Relaxed point defects in Pt3Si (C2/m)

Each is one defect in a periodic cell, named by the atoms that it adds and removes. Nearby atoms may have rearranged, and its site needn't be the most stable one. Unless it was free, the lattice is the bulk crystal's, which may come from another functional.

One interstitial B atom (BPt36Si12), relaxed in r2SCAN with the lattice free:
49
Lattice="-3.727 7.927 3.99 -3.6571 -7.8948 3.992 7.8514 3.9202 3.9544" pbc="T T T"
Pt -1.796 -2.195 2.032
Pt 2.023 1.777 2.016
Pt -1.852 2.169 2.001
Pt -0.159 -0.02 2.579
Si -1.752 -3.996 3.65
Si 2.151 -0.025 3.611
Si 6 3.811 3.741
Si -1.769 3.953 3.672
Pt -3.642 -6.494 4.049
Pt 0.251 -2.616 3.956
Pt -3.663 -1.427 3.976
Pt 4.053 1.376 4.015
Pt -3.72 1.454 4.015
Pt 0.15 2.518 3.972
Pt 0.157 5.382 4.003
Pt -3.656 6.447 4.008
Si -1.797 0.083 4.246
Si 2.052 3.919 4.377
Pt 0.526 0.017 5.318
Pt -3.279 -3.953 5.415
Pt -3.346 3.948 5.412
Pt 4.362 3.914 5.408
Pt 0.473 7.887 5.444
Pt 2.307 -2.316 5.989
Pt -5.478 -2.173 6.008
B 0.273 -2 5.99
Pt -1.761 -1.684 5.991
Pt -1.68 1.79 5.98
Pt 2.18 2.117 5.972
Pt -5.554 2.179 6.007
Pt 2.156 5.713 5.989
Pt -1.68 6.109 5.989
Pt 0.003 3.935 6.533
Pt -3.91 0.041 6.592
Pt 3.825 -0.048 6.565
Pt 3.822 7.873 6.565
Pt 0.02 -4.017 6.662
Si 2.255 3.906 7.619
Si -1.656 0.1 7.698
Pt 0.294 -1.385 8.024
Pt 0.348 1.413 7.967
Pt -3.529 2.513 8.003
Pt 0.319 6.44 7.974
Si 2.298 -0.005 8.33
Si -1.526 3.826 8.272
Si 2.245 7.868 8.305
Si -5.437 0.02 8.351
Pt 0.729 3.885 9.378
Pt -1.501 2.137 9.989
